Relaxed structures from a DFT study of an N vacancy near the interface of Si3N4 on the polar faces of GaN

They can include metastable forms and reference structures, such as a clean host or a free molecule. Learned potentials proposed many of the starting structures, and made any amorphous part.

A reaction's end (Ga75H22N145Si50, charge +2), relaxed in r2SCAN:
292
Lattice="11.4786 0 0 -0.4415 11.4701 0 -0.2932 -0.2245 23.9293" pbc="T T T"
H 7.259 10.282 0.032
N 10.163 1.233 0.451
N 0.035 6.63 0.543
N 9.181 4.406 0.693
N 1.689 0.433 0.834
N 6.995 1.965 0.793
N 3.845 2.715 0.842
N 0.766 3.566 0.844
N 6.132 4.981 0.768
N 2.169 8.858 0.837
N 10.542 9.636 0.79
N 4.305 11.091 0.787
N 3.059 5.778 0.858
N 8.306 7.354 0.939
N 5.268 8.08 0.902
N 7.421 10.402 1.02
Ga 8.736 2.498 1.266
Ga 9.235 10.97 1.328
Ga 0.408 1.676 1.369
Ga 5.697 3.17 1.417
Ga 10.95 4.868 1.431
Ga 4.751 6.264 1.423
Ga 1.79 7.031 1.375
Ga 10.134 7.845 1.36
Ga 0.844 10.186 1.394
Ga 6.535 0.274 1.454
Ga 3.372 0.902 1.462
Ga 2.589 4.089 1.471
Ga 7.843 5.561 1.473
Ga 3.919 9.337 1.502
Ga 6.999 8.614 1.574
N 0.356 1.742 3.341
N 8.796 2.506 3.276
N 10.966 4.834 3.346
N 10.105 7.848 3.318
N 9.22 10.938 3.305
N 6.533 0.197 3.405
N 3.472 0.949 3.408
N 5.654 3.261 3.373
N 2.57 4.005 3.41
N 7.874 5.55 3.39
N 4.813 6.318 3.391
N 1.691 7.091 3.355
N 3.909 9.365 3.419
N 0.814 10.125 3.366
N 7.002 8.613 3.475
Ga 1.681 0.451 3.992
Ga 10.092 1.237 3.994
Ga 7.011 1.996 3.962
Ga 3.899 2.735 4.027
Ga 0.803 3.51 4
Ga 9.209 4.269 3.989
Ga 6.1 5.031 4.025
Ga 3.021 5.808 3.987
Ga -0.053 6.604 4.021
Ga 8.351 7.336 4.025
Ga 2.12 8.864 4.024
Ga 10.531 9.648 3.981
Ga 7.456 10.428 4.012
Ga 5.227 8.085 4.063
Ga 4.343 11.159 4.056
N 7.005 1.987 5.932
N 9.212 4.277 5.944
N 10.527 9.647 5.944
N 1.683 0.458 5.966
N 10.092 1.224 5.959
N 3.897 2.744 5.979
N 0.805 3.512 5.958
N 6.112 5.034 5.97
N 3.014 5.808 5.952
N -0.071 6.586 5.971
N 8.341 7.345 5.969
N 5.224 8.098 5.999
N 2.124 8.877 5.975
N 7.452 10.414 5.967
N 4.338 11.162 6.002
Ga 6.555 0.21 6.592
Ga 3.441 0.968 6.616
Ga 0.377 1.733 6.622
Ga 8.76 2.491 6.579
Ga 5.668 3.241 6.582
Ga 2.573 4.025 6.596
Ga 10.979 4.791 6.589
Ga 7.881 5.555 6.566
Ga 4.776 6.302 6.592
Ga 1.707 7.089 6.595
Ga 10.099 7.88 6.604
Ga 7.001 8.625 6.578
Ga 3.888 9.374 6.607
Ga 0.806 10.154 6.621
Ga 9.215 10.913 6.605
N 8.755 2.493 8.537
N 5.659 3.232 8.537
N 10.991 4.796 8.55
N 7.875 5.568 8.517
N 4.774 6.292 8.543
N 1.707 7.094 8.544
N 6.992 8.625 8.535
N 6.541 0.196 8.559
N 3.438 0.969 8.578
N 0.386 1.73 8.603
N 2.572 4.021 8.56
N 10.101 7.908 8.569
N 3.882 9.36 8.553
N 0.811 10.155 8.603
N 9.213 10.911 8.573
Ga 9.207 4.291 9.105
Ga 6.107 5.014 9.124
Ga -0.06 6.604 9.138
Ga 8.331 7.357 9.123
Ga 5.219 8.083 9.123
Ga 10.085 1.229 9.188
Ga 6.988 1.979 9.175
Ga 3.89 2.751 9.203
Ga 0.83 3.515 9.235
Ga 3.002 5.802 9.191
Ga 2.126 8.864 9.22
Ga 7.441 10.406 9.167
Ga 4.311 11.144 9.16
Ga 1.704 0.449 9.283
Ga 10.542 9.686 9.276
N 9.203 4.323 11.04
N 10.065 1.24 11.135
N 6.109 4.978 11.079
N 2.99 5.805 11.146
N -0.073 6.644 11.076
N 8.338 7.373 11.082
N 5.225 8.047 11.072
N 7.43 10.401 11.144
N 4.269 11.096 11.105
N 6.99 1.96 11.151
N 3.886 2.758 11.168
N 0.82 3.532 11.243
N 2.134 8.838 11.188
N 1.72 0.438 11.289
N 10.551 9.748 11.342
Ga 10.959 4.866 11.639
Ga 7.845 5.563 11.611
Ga 6.96 8.615 11.643
Ga 6.471 0.156 11.694
Ga 8.769 2.55 11.686
Ga 4.781 6.249 11.691
Ga 10.107 7.919 11.719
Ga 3.918 9.29 11.741
Ga 3.5 0.972 11.838
Ga 5.66 3.212 11.759
Ga 1.672 7.057 11.816
Ga 0.344 1.719 11.857
Ga 2.596 4.053 11.912
Ga 9.121 11.006 11.863
Ga 0.929 10.117 12.014
H 0.189 1.538 13.397
N 6.085 -0.065 13.52
H 3.901 1.155 13.461
N 8.954 2.936 13.546
N 10.774 5.214 13.589
N 8.027 5.689 13.57
N 5.003 6.091 13.591
N 6.95 8.267 13.573
N 1.368 7.142 13.745
N 9.929 7.814 13.712
N 5.575 3.129 13.829
N 2.951 4.257 13.79
Si 8.325 7.319 13.804
N 4.041 8.672 13.752
N 9.015 -0.021 13.928
H -0.026 4.549 14.001
N 1.546 9.818 13.976
H 6.546 3.352 14.072
Si 9.151 4.545 14.065
H 4.255 9.613 14.122
Si 5.456 7.592 14.193
Si 4.567 4.622 14.334
Si -0.231 6.823 14.282
H 0.422 2.678 14.421
Si 5.513 1.285 14.502
Si 2.366 8.343 14.49
H 9.305 10.954 14.482
Si 6.937 11.178 14.595
Si 8.804 1.693 14.692
N 0.543 3.398 15.145
N 7.212 1.365 15.225
Si 2.193 3.85 15.248
Si 0.878 10.61 15.264
N 1.502 0.82 15.498
N 9.212 4.373 15.743
N 10.664 10.649 15.743
N 3.388 2.699 15.829
N 4.638 0.409 15.888
N 10.056 1.833 15.899
N 5.709 7.628 15.903
H 8.29 8.048 15.854
N 6.587 10.176 15.91
N -0.286 6.745 16.04
Si 10.585 3.439 16.149
N 4.747 4.795 16.065
N 2.798 8.044 16.181
Si -0.119 0.836 16.278
Si 3.02 1.144 16.275
H 9.124 5.2 16.321
N 2.006 5.189 16.406
Si 7.008 8.617 16.443
Si 4.377 7.914 16.901
N 1.324 10.071 16.91
Si 5.275 10.868 16.922
H 6.449 2.011 17.037
Si 4.573 3.297 16.953
Si 0.551 5.564 17.148
Si 3.512 5.351 17.193
Si 10.586 7.51 17.418
Si -0.303 10.306 17.37
N 4.271 9.558 17.543
N 11.076 4.137 17.611
Si 2.536 9.187 17.607
N 5.726 2.322 17.692
H 6.862 6.071 17.79
N 2.621 1.331 17.923
N -0.126 0.405 18.033
N 4.09 6.676 18.083
N 7.117 8.761 18.146
N 10.437 9.031 18.092
N 6.869 0.106 18.173
N 3.549 3.966 18.183
N 9.455 6.487 18.151
H 2.105 0.59 18.371
N 0.456 6.783 18.51
H 8.637 2.142 18.84
Si 7.952 6.036 18.778
Si 2.717 2.706 18.929
Si 7.395 10.36 18.891
N 9.601 2.207 19.148
Si 10.042 3.86 19.052
Si 5.919 1.274 19.151
N 8.374 4.468 19.33
N 2.058 8.85 19.335
Si 10.364 0.714 19.455
N 8.997 10.691 19.543
Si 10.512 6.438 19.565
Si 6.504 8.127 19.723
Si 4.288 6.275 19.804
Si 10.135 9.35 19.793
Si 1.58 7.284 19.944
N 4.993 -0.084 19.951
N 1.352 3.012 19.965
N 3.871 2.271 20.095
N 10.975 4.905 20.079
N 5.424 4.907 20.16
N 2.512 5.85 20.17
N 7.503 6.866 20.245
N 6.435 2.491 20.348
N 4.89 7.923 20.256
N 6.658 9.747 20.319
Si 7.125 4.067 20.436
N 9.892 7.793 20.389
N 2.158 0.314 20.5
Si 1.169 4.615 20.635
Si 1.728 10.067 20.633
Si 3.796 0.726 20.799
Si 4.919 3.36 20.755
Si 4.79 9.739 20.81
N -0.012 9.888 20.771
N 11.003 0.948 21.147
Si 1.15 1.592 21.062
H -0.341 10.728 21.267
N 0.691 7.329 21.526
Si 8.667 7.375 21.517
H 0.188 8.219 21.542
N 3.147 9.865 21.685
Si 7.254 10.105 21.933
N 8.366 0.29 22.155
N 7.365 4.318 22.172
N 0.793 4.819 22.329
N 9.555 6.011 22.349
N 8.183 8.75 22.349
N 4.521 3.633 22.405
N 5.532 10.148 22.403
H 7.574 0.824 22.536
N 4.087 0.934 22.472
Si 9.806 1.261 22.528
N 1.687 2.297 22.54
N 10.125 3.035 22.527
H 5.485 6.119 22.564
Si -0.157 6.215 22.676
Si 8.966 4.383 22.854
Si 5.784 4.725 22.954
Si 4.058 10.826 22.976
Si 3.439 2.401 23.055
Si 0.388 3.341 23.057
H 1.941 8.639 23.746
H 10.184 9.4 23.698
H 5.015 7.908 23.812
H 7.944 7.286 23.86

A reaction's end (Ga75H22N145Si50, charge +2), relaxed in r2SCAN:
292
Lattice="11.4786 0 0 -0.4415 11.4701 0 -0.2932 -0.2245 23.9293" pbc="T T T"
H 7.253 10.286 0.032
N 10.16 1.232 0.444
N 0.033 6.633 0.544
N 9.183 4.408 0.692
N 1.688 0.435 0.834
N 6.993 1.966 0.794
N 3.839 2.718 0.847
N 0.762 3.571 0.838
N 6.132 4.982 0.773
N 2.169 8.86 0.836
N 10.542 9.637 0.788
N 4.301 11.098 0.792
N 3.058 5.779 0.86
N 8.306 7.356 0.938
N 5.267 8.081 0.902
N 7.42 10.402 1.02
Ga 8.735 2.501 1.262
Ga 9.236 10.972 1.327
Ga 0.407 1.68 1.362
Ga 5.694 3.171 1.419
Ga 10.951 4.877 1.429
Ga 4.75 6.265 1.424
Ga 1.787 7.033 1.371
Ga 10.136 7.844 1.358
Ga 0.845 10.187 1.393
Ga 6.534 0.276 1.456
Ga 3.368 0.907 1.468
Ga 2.584 4.093 1.472
Ga 7.846 5.562 1.474
Ga 3.918 9.339 1.501
Ga 6.999 8.613 1.574
N 0.36 1.742 3.337
N 8.799 2.505 3.274
N 10.97 4.833 3.346
N 10.109 7.847 3.318
N 9.224 10.937 3.303
N 6.537 0.196 3.406
N 3.476 0.949 3.412
N 5.657 3.26 3.375
N 2.573 4.004 3.411
N 7.878 5.549 3.391
N 4.817 6.317 3.393
N 1.695 7.09 3.355
N 3.913 9.364 3.418
N 0.819 10.125 3.366
N 7.006 8.611 3.475
Ga 1.684 0.451 3.992
Ga 10.097 1.237 3.991
Ga 7.016 1.995 3.961
Ga 3.903 2.735 4.03
Ga 0.807 3.509 3.999
Ga 9.214 4.267 3.988
Ga 6.104 5.029 4.026
Ga 3.025 5.807 3.987
Ga -0.048 6.603 4.02
Ga 8.356 7.334 4.025
Ga 2.125 8.862 4.024
Ga 10.536 9.646 3.979
Ga 7.46 10.427 4.011
Ga 5.232 8.084 4.064
Ga 4.347 11.157 4.059
N 7.013 1.983 5.932
N 9.22 4.272 5.943
N 10.536 9.643 5.944
N 1.693 0.454 5.966
N 10.101 1.22 5.957
N 3.905 2.74 5.981
N 0.815 3.507 5.957
N 6.12 5.03 5.972
N 3.024 5.803 5.953
N -0.061 6.583 5.971
N 8.349 7.342 5.971
N 5.233 8.095 6.001
N 2.136 8.873 5.976
N 7.46 10.41 5.967
N 4.347 11.158 6.005
Ga 6.564 0.206 6.594
Ga 3.451 0.963 6.62
Ga 0.387 1.729 6.62
Ga 8.769 2.485 6.577
Ga 5.677 3.236 6.584
Ga 2.582 4.021 6.598
Ga 10.989 4.786 6.585
Ga 7.889 5.551 6.566
Ga 4.785 6.298 6.594
Ga 1.718 7.085 6.594
Ga 10.109 7.875 6.605
Ga 7.01 8.621 6.579
Ga 3.899 9.37 6.612
Ga 0.817 10.15 6.619
Ga 9.224 10.909 6.602
N 8.767 2.483 8.535
N 5.671 3.224 8.539
N 11.006 4.787 8.545
N 7.887 5.56 8.52
N 4.787 6.287 8.546
N 1.723 7.087 8.543
N 7.006 8.62 8.539
N 6.555 0.189 8.563
N 3.454 0.962 8.582
N 0.402 1.722 8.6
N 2.586 4.016 8.564
N 10.114 7.9 8.572
N 3.899 9.353 8.559
N 0.829 10.147 8.601
N 9.226 10.904 8.57
Ga 9.223 4.28 9.097
Ga 6.116 5.005 9.124
Ga -0.042 6.594 9.132
Ga 8.342 7.35 9.121
Ga 5.235 8.076 9.129
Ga 10.101 1.221 9.184
Ga 7 1.973 9.179
Ga 3.903 2.744 9.211
Ga 0.845 3.506 9.235
Ga 3.016 5.796 9.197
Ga 2.142 8.855 9.223
Ga 7.456 10.402 9.17
Ga 4.327 11.138 9.17
Ga 1.72 0.442 9.284
Ga 10.56 9.684 9.269
N 9.223 4.306 11.029
N 10.087 1.227 11.127
N 6.119 4.965 11.08
N -0.05 6.629 11.069
N 8.35 7.362 11.088
N 5.252 8.037 11.082
N 4.291 11.087 11.116
N 7.002 1.952 11.158
N 3.901 2.751 11.178
N 0.836 3.52 11.242
N 3.009 5.798 11.153
N 2.157 8.824 11.192
N 7.45 10.397 11.152
N 1.741 0.428 11.286
N 10.577 9.745 11.33
Ga 10.975 4.854 11.637
Ga 7.862 5.537 11.589
Ga 6.983 8.615 11.647
Ga 6.489 0.149 11.709
Ga 8.791 2.531 11.678
Ga 4.8 6.24 11.701
Ga 10.135 7.914 11.686
Ga 3.941 9.279 11.747
Ga 5.672 3.204 11.772
Ga 1.688 7.045 11.825
Ga 3.515 0.962 11.855
Ga 0.364 1.707 11.86
Ga 2.606 4.045 11.921
Ga 9.148 10.999 11.864
Ga 0.957 10.109 12.014
H 0.216 1.513 13.398
N 6.119 -0.064 13.542
H 3.9 1.139 13.465
N 8.997 2.906 13.53
N 8.046 5.656 13.545
N 10.787 5.203 13.582
N 5.032 6.077 13.604
N 6.997 8.256 13.603
Si 8.362 7.281 13.738
N 9.946 7.812 13.654
N 2.939 4.275 13.8
N 1.38 7.136 13.759
N 4.089 8.653 13.759
N 9.051 -0.024 13.931
N 5.578 3.126 13.862
H -0.015 4.541 14.003
Si 9.172 4.515 14.049
N 1.605 9.809 13.97
H 6.545 3.37 14.101
H 4.291 9.597 14.126
Si 5.5 7.57 14.213
Si -0.234 6.828 14.271
Si 4.548 4.625 14.352
Si 5.56 1.29 14.528
H 0.437 2.647 14.453
Si 2.407 8.326 14.489
H 9.344 10.945 14.477
Si 6.983 11.183 14.606
Si 8.849 1.692 14.707
N 7.253 1.364 15.246
N 0.537 3.391 15.152
Si 2.161 3.9 15.267
Si 0.924 10.579 15.265
N 1.527 0.787 15.514
N 9.181 4.305 15.72
N 10.699 10.606 15.705
N 3.361 2.73 15.845
N 4.666 0.424 15.903
N 10.095 1.812 15.925
N 5.82 7.621 15.923
N 6.67 10.161 15.927
N 11.012 6.822 16.009
N 4.684 4.839 16.082
Si 10.597 3.444 16.17
N 2.885 8.029 16.166
Si -0.095 0.783 16.289
Si 3.027 1.165 16.286
H 9.024 5.098 16.326
Si 7.21 8.582 16.343
N 1.913 5.269 16.393
Si 9.746 7.66 16.89
Si 4.459 7.896 16.909
N 1.339 9.996 16.908
Si 5.303 10.849 16.907
H 6.406 2.061 17.05
Si 4.522 3.347 16.98
Si 3.418 5.401 17.195
Si 0.459 5.764 17.155
Si -0.309 10.193 17.33
N 11.025 4.239 17.599
Si 2.57 9.135 17.618
N 4.344 9.531 17.555
N 5.681 2.357 17.71
N 2.599 1.347 17.93
H 6.747 6.031 17.858
N -0.118 0.308 18.02
N 10.304 8.936 17.969
N 9.301 6.495 18.068
N 4.079 6.686 18.104
N 6.852 0.117 18.174
N 3.471 4.008 18.188
N 7.232 8.752 18.172
H 2.08 0.597 18.36
H 8.146 8.345 18.401
H 8.763 2.122 18.616
N 0.565 6.77 18.575
Si 7.867 5.945 18.805
Si 2.659 2.732 18.934
Si 7.387 10.435 18.943
Si 5.881 1.286 19.147
N 9.651 2.202 19.107
Si 10.052 3.882 19.053
N 8.34 4.406 19.333
N 2.116 8.845 19.345
Si 10.388 0.7 19.433
Si 10.528 6.528 19.357
N 8.988 10.691 19.532
Si 10.127 9.319 19.691
Si 4.251 6.242 19.827
N 4.957 -0.069 19.941
Si 1.58 7.269 19.944
Si 6.45 8.096 19.867
N 1.28 3.028 19.957
N 3.815 2.301 20.107
N 10.902 4.993 20.059
N 5.419 4.893 20.164
N 2.535 5.852 20.246
N 7.487 6.843 20.262
N 9.862 7.784 20.309
N 4.847 7.911 20.307
N 6.626 9.751 20.318
N 6.39 2.458 20.372
N 2.136 0.323 20.505
Si 7.117 4.006 20.458
Si 1.102 4.653 20.608
N -0.022 9.892 20.637
Si 1.723 10.069 20.595
Si 3.766 0.748 20.801
Si 4.886 3.367 20.767
Si 4.739 9.767 20.82
N 10.99 0.937 21.142
Si 1.129 1.604 21.063
H -0.372 10.724 21.138
Si 8.692 7.363 21.499
H 0.164 8.242 21.538
N 0.685 7.366 21.552
N 3.125 9.886 21.691
Si 7.24 10.109 21.942
N 8.352 0.289 22.149
N 7.362 4.292 22.18
N 0.757 4.83 22.311
N 8.168 8.741 22.31
N 4.51 3.642 22.418
N 9.54 6.027 22.366
N 5.513 10.163 22.4
H 7.559 0.83 22.52
N 4.075 0.949 22.471
Si 9.799 1.26 22.52
N 1.677 2.31 22.537
N 10.117 3.034 22.518
H 5.505 6.118 22.566
Si -0.167 6.239 22.662
Si 8.967 4.39 22.852
Si 0.378 3.355 23.05
Si 5.784 4.721 22.96
Si 4.04 10.844 22.982
Si 3.424 2.412 23.061
H 1.935 8.635 23.744
H 10.192 9.403 23.697
H 5.011 7.906 23.812
H 7.949 7.276 23.858

A reaction's end (Ga75H22N145Si50, charge +2), relaxed in HSE06:
292
Lattice="11.4786 0 0 -0.4415 11.4701 0 -0.2932 -0.2245 23.9293" pbc="T T T"
H 7.26 10.275 0.035
N 10.164 1.232 0.451
N 0.032 6.631 0.544
N 9.185 4.407 0.693
N 6.997 1.964 0.824
N 3.844 2.715 0.843
N 0.765 3.569 0.838
N 6.134 4.981 0.772
N 2.17 8.858 0.846
N 10.541 9.634 0.802
N 4.307 11.089 0.782
N 1.689 0.431 0.858
N 3.06 5.778 0.891
N 8.309 7.356 0.944
N 5.271 8.078 0.914
N 7.423 10.396 1.022
Ga 8.741 2.5 1.262
Ga 9.235 10.968 1.331
Ga 0.409 1.68 1.363
Ga 5.695 3.172 1.417
Ga 10.954 4.874 1.425
Ga 4.756 6.262 1.43
Ga 1.784 7.031 1.374
Ga 10.137 7.841 1.365
Ga 0.843 10.183 1.401
Ga 6.536 0.267 1.454
Ga 3.377 0.901 1.458
Ga 2.586 4.084 1.47
Ga 7.847 5.561 1.472
Ga 3.921 9.336 1.502
Ga 7.003 8.611 1.582
N 0.357 1.739 3.339
N 8.801 2.505 3.28
N 10.967 4.832 3.348
N 10.105 7.842 3.329
N 9.221 10.932 3.313
N 6.537 0.187 3.409
N 3.478 0.944 3.408
N 5.656 3.26 3.379
N 2.571 3.998 3.411
N 7.878 5.548 3.395
N 4.819 6.314 3.404
N 1.689 7.087 3.362
N 3.913 9.36 3.423
N 0.814 10.119 3.375
N 7.008 8.606 3.486
Ga 1.684 0.449 3.983
Ga 10.096 1.233 3.989
Ga 7.014 1.99 3.95
Ga 3.901 2.73 4.024
Ga 0.805 3.505 3.994
Ga 9.212 4.266 3.99
Ga 6.106 5.026 4.03
Ga 3.023 5.802 3.977
Ga -0.052 6.601 4.026
Ga 8.354 7.33 4.034
Ga 2.124 8.858 4.023
Ga 10.532 9.64 3.987
Ga 7.457 10.421 4.019
Ga 5.233 8.082 4.07
Ga 4.346 11.154 4.056
N 7.008 1.976 5.926
N 3.018 5.799 5.948
N 1.688 0.45 5.961
N 10.097 1.215 5.956
N 3.899 2.736 5.977
N 0.81 3.504 5.953
N 9.212 4.273 5.953
N 6.121 5.028 5.982
N -0.07 6.583 5.982
N 8.344 7.337 5.989
N 5.234 8.093 6.013
N 2.132 8.869 5.975
N 10.529 9.632 5.958
N 7.454 10.4 5.981
N 4.342 11.154 6.003
Ga 6.557 0.202 6.59
Ga 3.445 0.959 6.612
Ga 0.383 1.725 6.613
Ga 8.762 2.477 6.567
Ga 5.671 3.227 6.573
Ga 2.578 4.017 6.59
Ga 10.987 4.781 6.579
Ga 7.885 5.551 6.582
Ga 4.776 6.294 6.586
Ga 1.715 7.081 6.589
Ga 10.098 7.869 6.623
Ga 7.009 8.613 6.598
Ga 3.893 9.369 6.607
Ga 0.814 10.146 6.613
Ga 9.219 10.906 6.603
N 8.757 2.473 8.524
N 5.661 3.214 8.527
N 11.004 4.781 8.536
N 4.774 6.283 8.538
N 1.717 7.084 8.539
N 6.545 0.184 8.56
N 3.446 0.955 8.575
N 0.393 1.718 8.594
N 2.579 4.011 8.557
N 7.881 5.565 8.56
N 10.093 7.89 8.616
N 7.007 8.606 8.583
N 3.889 9.351 8.554
N 0.821 10.141 8.594
N 9.217 10.9 8.57
Ga 9.228 4.261 9.079
Ga 6.09 4.994 9.109
Ga -0.04 6.58 9.127
Ga 5.212 8.069 9.124
Ga 10.095 1.217 9.178
Ga 6.991 1.97 9.17
Ga 3.892 2.737 9.202
Ga 0.841 3.5 9.229
Ga 3.006 5.79 9.194
Ga 8.334 7.343 9.172
Ga 2.132 8.852 9.218
Ga 7.447 10.409 9.172
Ga 4.316 11.134 9.168
Ga 1.712 0.437 9.274
Ga 10.555 9.691 9.269
N 9.237 4.273 11.001
N 10.079 1.216 11.122
N 6.993 1.961 11.149
N 6.079 4.944 11.057
N 3.004 5.791 11.15
N -0.038 6.61 11.057
N 5.214 8.03 11.069
N 4.279 11.079 11.113
N 3.883 2.74 11.166
N 0.831 3.517 11.234
N 2.137 8.821 11.188
N 7.434 10.416 11.151
N 1.728 0.425 11.266
N 8.34 7.358 11.309
N 10.577 9.764 11.319
Ga 10.971 4.844 11.642
Ga 7.83 5.416 11.558
Ga 6.467 0.17 11.705
Ga 8.788 2.513 11.678
Ga 4.789 6.233 11.707
Ga 10.232 7.938 11.695
Ga 6.894 8.674 11.661
Ga 3.913 9.277 11.749
Ga 0.359 1.703 11.845
Ga 5.642 3.186 11.766
Ga 1.692 7.037 11.828
Ga 3.495 0.955 11.856
Ga 2.6 4.038 11.918
Ga 9.138 10.997 11.868
Ga 0.957 10.121 12.013
Si 8.337 7.251 13.319
H 3.801 1.116 13.449
H 0.214 1.509 13.389
N 6.108 -0.015 13.541
N 8.994 2.904 13.525
N 8.022 5.609 13.471
N 10.777 5.196 13.581
N 5.03 6.069 13.604
N 9.922 7.774 13.619
N 6.974 8.244 13.574
N 2.933 4.28 13.799
N 1.354 7.144 13.751
N 4.068 8.645 13.758
N 9.042 -0.019 13.936
N 5.565 3.117 13.863
H -0.033 4.536 14.013
Si 9.153 4.523 14.035
N 1.58 9.813 13.97
H 6.532 3.374 14.084
H 4.269 9.583 14.135
Si 5.505 7.568 14.199
Si -0.264 6.825 14.258
Si 4.538 4.622 14.359
H 0.439 2.658 14.459
Si 2.38 8.328 14.49
H 9.329 10.952 14.49
Si 5.588 1.323 14.561
Si 6.97 11.2 14.598
Si 8.854 1.701 14.707
N 0.538 3.403 15.153
N 7.262 1.376 15.255
Si 2.163 3.907 15.27
Si 0.913 10.599 15.265
N 1.523 0.807 15.51
N 9.185 4.327 15.707
N 10.693 10.634 15.716
N 3.362 2.744 15.843
N 4.664 0.462 15.899
N 10.097 1.831 15.917
N 5.775 7.618 15.92
N 6.62 10.195 15.915
N -0.425 6.813 16.013
N 4.687 4.837 16.085
H 8.564 8.12 16.113
Si 10.592 3.46 16.162
N 2.839 8.028 16.17
Si -0.093 0.811 16.29
Si 3.024 1.182 16.282
H 9.022 5.115 16.315
N 1.926 5.258 16.405
Si 6.993 8.659 16.489
Si 4.408 7.906 16.907
N 1.335 10.033 16.902
Si 5.278 10.892 16.931
Si 4.526 3.345 16.984
Si 9.95 7.628 17.037
H 6.418 2.066 17.067
Si 3.429 5.395 17.205
Si 0.477 5.728 17.173
Si -0.3 10.242 17.342
N 4.289 9.561 17.512
N 11.028 4.229 17.601
Si 2.547 9.156 17.61
N 5.682 2.357 17.713
N 2.605 1.358 17.925
H 6.793 6.066 17.853
N -0.116 0.345 18.022
N 10.354 8.966 17.993
N 9.365 6.472 18.093
N 4.071 6.694 18.101
N 6.848 0.13 18.176
N 3.489 4.007 18.198
N 7.118 8.78 18.168
H 2.101 0.605 18.365
N 0.568 6.759 18.578
H 8.712 2.142 18.729
Si 7.903 6.001 18.818
Si 2.684 2.728 18.943
Si 7.379 10.392 18.904
N 9.645 2.215 19.119
Si 10.047 3.89 19.056
Si 5.884 1.294 19.159
N 8.354 4.443 19.339
N 2.107 8.849 19.333
Si 10.379 0.708 19.44
Si 10.557 6.51 19.416
N 8.989 10.695 19.511
Si 10.111 9.328 19.707
Si 4.279 6.275 19.828
Si 6.504 8.134 19.751
N 4.978 -0.073 19.946
Si 1.595 7.27 19.938
N 1.316 3.033 19.969
N 3.85 2.282 20.098
N 10.93 4.97 20.072
N 5.428 4.907 20.175
N 2.555 5.863 20.247
N 7.495 6.866 20.265
N 9.883 7.785 20.327
N 4.894 7.933 20.264
N 6.647 9.763 20.322
N 6.41 2.486 20.364
N 2.146 0.324 20.499
Si 7.116 4.049 20.452
Si 1.134 4.655 20.62
N -0.018 9.899 20.636
Si 1.73 10.069 20.59
Si 3.781 0.729 20.803
Si 4.904 3.367 20.764
Si 4.78 9.75 20.809
N 11 0.944 21.145
Si 1.141 1.605 21.061
H -0.359 10.728 21.141
N 0.687 7.354 21.535
Si 8.689 7.376 21.495
H 0.158 8.225 21.509
N 3.145 9.891 21.671
Si 7.261 10.107 21.931
N 8.371 0.289 22.155
N 7.366 4.307 22.181
N 0.773 4.83 22.32
N 8.199 8.755 22.324
N 4.518 3.634 22.415
N 9.546 6.027 22.363
N 5.531 10.154 22.399
H 7.57 0.834 22.491
N 4.079 0.94 22.474
Si 9.809 1.261 22.524
N 1.683 2.307 22.54
N 10.124 3.035 22.529
H 5.489 6.116 22.569
Si -0.167 6.232 22.657
Si 8.97 4.394 22.852
Si 0.382 3.353 23.049
Si 5.786 4.721 22.954
Si 4.057 10.833 22.968
Si 3.432 2.406 23.055
H 10.18 9.396 23.713
H 5.021 7.902 23.826
H 1.934 8.637 23.756
H 7.959 7.283 23.865
